Relaxed structures from a DFT study of the gas-phase protolysis MoOF4 + HN(CH3)2 → MoO(N(CH3)2)F3 + HF

They can include metastable forms and fragments. Learned potentials proposed many of the starting structures.

A free molecule (2 C, 3 F, 6 H, 1 Mo, 1 N and 1 O atoms, singlet), relaxed in ωB97X-D3(BJ):
14
pbc="F F F"
Mo 0.13 1.543 -0.383
C -0.464 -0.647 1.281
H -0.683 0.26 1.87
H 0.293 -1.231 1.83
H -1.396 -1.231 1.197
N 0.031 -0.295 -0.039
C 0.353 -1.408 -0.915
H -0.547 -2.021 -1.086
H 1.129 -2.038 -0.449
H 0.723 -1.037 -1.879
F -1.727 1.599 -0.699
F 1.698 1.673 0.654
F -0.262 3.128 0.525
O 0.722 1.704 -1.907

The reactants' complex (2 C, 4 F, 7 H, 1 Mo, 1 N and 1 O atoms, singlet), relaxed in ωB97X-D3(BJ):
16
pbc="F F F"
Mo -0.157 -1.099 1.515
F -0.228 0.614 2.21
F -0.064 -2.461 0.255
F 1.669 -0.874 1.326
F -1.972 -0.962 1.146
O -0.212 -1.989 2.897
C -0.719 1.475 -0.486
H -0.855 1.924 -1.485
H -1.682 1.46 0.043
H -0.018 2.092 0.092
N -0.189 0.105 -0.579
H -0.87 -0.461 -1.079
C 1.078 0.055 -1.328
H 1.841 0.624 -0.78
H 0.965 0.484 -2.339
H 1.415 -0.987 -1.408
